Relaxed structures: I41/amd YSi2(001) on P63/mmc Re(0001)

5 cells of YSi2(001) on 12 of Re(0001), with [1-10] along [11-20]; the film is strained by +2.3% and −1.6% in the plane and −0.3% along its normal. The learned potential PET-MAD placed the film on the substrate, for up to three pairs of terminations. DFT then relaxed up to 6 Å on each side of the interface, with the rest of the substrate held and the rest of the film rigid, and the same atoms of each slab alone.

The interface (72 Re, 40 Si and 20 Y atoms), relaxed in r2SCAN+rVV10:
132
Lattice="5.502 0 0 -2.751 14.2945 0 0 0 40.32" pbc="T T F"
Re 0 1.589 7.281
Re 2.751 1.589 7.281
Re 1.375 3.972 7.281
Re 4.126 3.972 7.281
Re 0 6.354 7.281
Re 2.751 6.354 7.281
Re -1.376 8.736 7.281
Re 1.375 8.736 7.281
Re 0 11.119 7.281
Re 2.751 11.119 7.281
Re -1.376 13.501 7.281
Re 1.375 13.501 7.281
Re 1.375 0.795 9.399
Re 4.127 0.795 9.399
Re 0 3.177 9.399
Re 2.751 3.177 9.399
Re 1.376 5.56 9.399
Re 4.127 5.56 9.399
Re 0 7.942 9.399
Re 2.751 7.942 9.399
Re -1.375 10.325 9.399
Re 1.375 10.325 9.399
Re 0 12.707 9.399
Re 2.751 12.707 9.399
Re 0 1.588 11.661
Re 2.751 1.588 11.661
Re 1.376 3.971 11.661
Re 4.126 3.971 11.661
Re 0 6.353 11.661
Re 2.751 6.353 11.661
Re -1.375 8.736 11.661
Re 1.376 8.736 11.661
Re 0 11.118 11.661
Re 2.751 11.118 11.661
Re -1.375 13.5 11.661
Re 1.376 13.5 11.661
Re 1.369 0.802 13.842
Re 4.128 0.807 13.836
Re 0.002 3.182 13.83
Re 2.748 3.182 13.832
Re 4.12 5.547 13.826
Re 1.368 5.552 13.832
Re -0.004 7.935 13.795
Re 2.749 7.934 13.799
Re -1.389 10.322 13.803
Re 1.369 10.325 13.799
Re -0.011 12.717 13.81
Re 2.75 12.712 13.808
Re -0.018 11.121 16.031
Re -0.005 6.344 16.107
Re 2.773 6.349 16.12
Re -1.371 8.727 16.103
Re 1.386 8.713 16.056
Re 2.737 11.135 16.1
Re 1.38 13.493 16.085
Re -0.005 1.61 16.179
Re 2.748 1.599 16.157
Re 1.399 3.96 16.204
Re 4.148 3.951 16.197
Re -1.375 13.518 16.162
Re 1.287 10.279 18.145
Re 4.1 0.706 18.206
Re 4.107 5.572 18.246
Re 1.356 5.652 18.185
Re 0.058 7.996 18.228
Re -1.419 10.328 18.162
Re 0.029 12.636 18.221
Re 1.357 0.795 18.273
Re 2.782 7.983 18.259
Re 2.736 12.694 18.292
Re 2.835 3.147 18.431
Re 0.075 3.209 18.429
Si -1.169 7.239 20.103
Si 2.524 10.835 20.059
Si -1.18 13.407 20.14
Si 4.416 1.964 20.186
Si 1.665 4.415 20.171
Y -0.445 10.171 21.056
Y 1.717 7.338 21.207
Y 1.645 13.391 21.286
Y 1.731 1.803 21.405
Y 4.477 4.575 21.417
Si 2.091 10.412 22.322
Si -0.964 7.486 22.412
Si 4.508 1.776 22.512
Si 1.742 4.625 22.485
Si -1.016 13.106 22.466
Si 0.504 11.686 23.563
Si 0.398 0.311 23.666
Si 3.112 3.2 23.693
Si 0.389 6.074 23.662
Si 3.223 8.914 23.659
Y 3.157 0.304 24.823
Y 0.447 8.907 24.825
Y 0.392 3.191 24.868
Y 3.166 6.059 24.855
Y 3.188 11.758 24.855
Si 0.42 0.325 25.992
Si 3.171 3.184 25.992
Si 0.42 6.043 25.992
Si 3.171 8.902 25.992
Si 0.42 11.761 25.992
Si 1.797 1.754 27.237
Si 4.548 4.613 27.237
Si 1.797 7.472 27.237
Si -0.954 10.331 27.237
Si 1.797 13.19 27.237
Y 4.548 1.752 28.353
Y 1.797 4.611 28.353
Y -0.954 7.469 28.353
Y 1.796 10.328 28.353
Y -0.954 13.187 28.353
Si 1.797 1.749 29.544
Si 4.548 4.608 29.544
Si 1.797 7.466 29.544
Si -0.954 10.325 29.544
Si 1.797 13.184 29.544
Si 3.179 0.325 30.783
Si 0.427 3.184 30.783
Si 3.178 6.043 30.783
Si 0.428 8.902 30.783
Si 3.178 11.761 30.783
Y 0.423 0.326 31.978
Y 3.174 3.185 31.978
Y 0.423 6.044 31.978
Y 3.174 8.903 31.978
Y 0.423 11.762 31.978
Si 3.171 0.327 33.07
Si 0.42 3.186 33.07
Si 3.171 6.045 33.07
Si 0.42 8.904 33.07
Si 3.171 11.763 33.07

The strained slab of I41/amd YSi2(001) alone (40 Si and 20 Y atoms), relaxed in r2SCAN+rVV10:
60
Lattice="5.502 0 0 -2.751 14.2945 0 0 0 25.92" pbc="T T F"
Si 4.639 1.731 6.567
Si 1.888 4.59 6.567
Si -0.863 7.449 6.567
Si 1.888 10.308 6.567
Si -0.863 13.167 6.567
Y 1.888 1.731 7.691
Y -0.863 4.59 7.691
Y 1.888 7.449 7.691
Y -0.863 10.308 7.691
Y 1.888 13.167 7.691
Si 4.64 1.731 8.839
Si 1.889 4.59 8.839
Si -0.862 7.449 8.839
Si 1.889 10.307 8.839
Si -0.862 13.166 8.839
Si 0.513 0.301 10.045
Si 3.264 3.16 10.045
Si 0.513 6.019 10.045
Si 3.264 8.878 10.045
Si 0.513 11.736 10.045
Y 3.264 0.301 11.236
Y 0.513 3.16 11.236
Y 3.264 6.019 11.236
Y 0.513 8.878 11.236
Y -2.238 11.737 11.236
Si 0.513 0.302 12.334
Si 3.263 3.161 12.334
Si 0.513 6.02 12.334
Si 3.264 8.879 12.334
Si 0.513 11.737 12.334
Si 1.89 1.731 13.578
Si -0.861 4.59 13.578
Si 1.89 7.449 13.578
Si -0.861 10.308 13.578
Si 1.89 13.167 13.578
Y 4.64 1.728 14.695
Y 1.889 4.587 14.695
Y -0.862 7.446 14.695
Y 1.889 10.305 14.695
Y -0.862 13.164 14.695
Si 1.89 1.726 15.885
Si -0.861 4.585 15.885
Si 1.89 7.443 15.885
Si -0.861 10.302 15.885
Si 1.89 13.161 15.885
Si 3.271 0.302 17.125
Si 0.52 3.161 17.125
Si 3.271 6.02 17.125
Si 0.52 8.879 17.125
Si -2.231 11.738 17.125
Y 0.516 0.303 18.319
Y 3.267 3.162 18.319
Y 0.516 6.021 18.319
Y 3.267 8.88 18.319
Y 0.516 11.739 18.319
Si 3.264 0.304 19.411
Si 0.513 3.163 19.411
Si 3.264 6.022 19.411
Si 0.513 8.881 19.411
Si -2.238 11.74 19.411
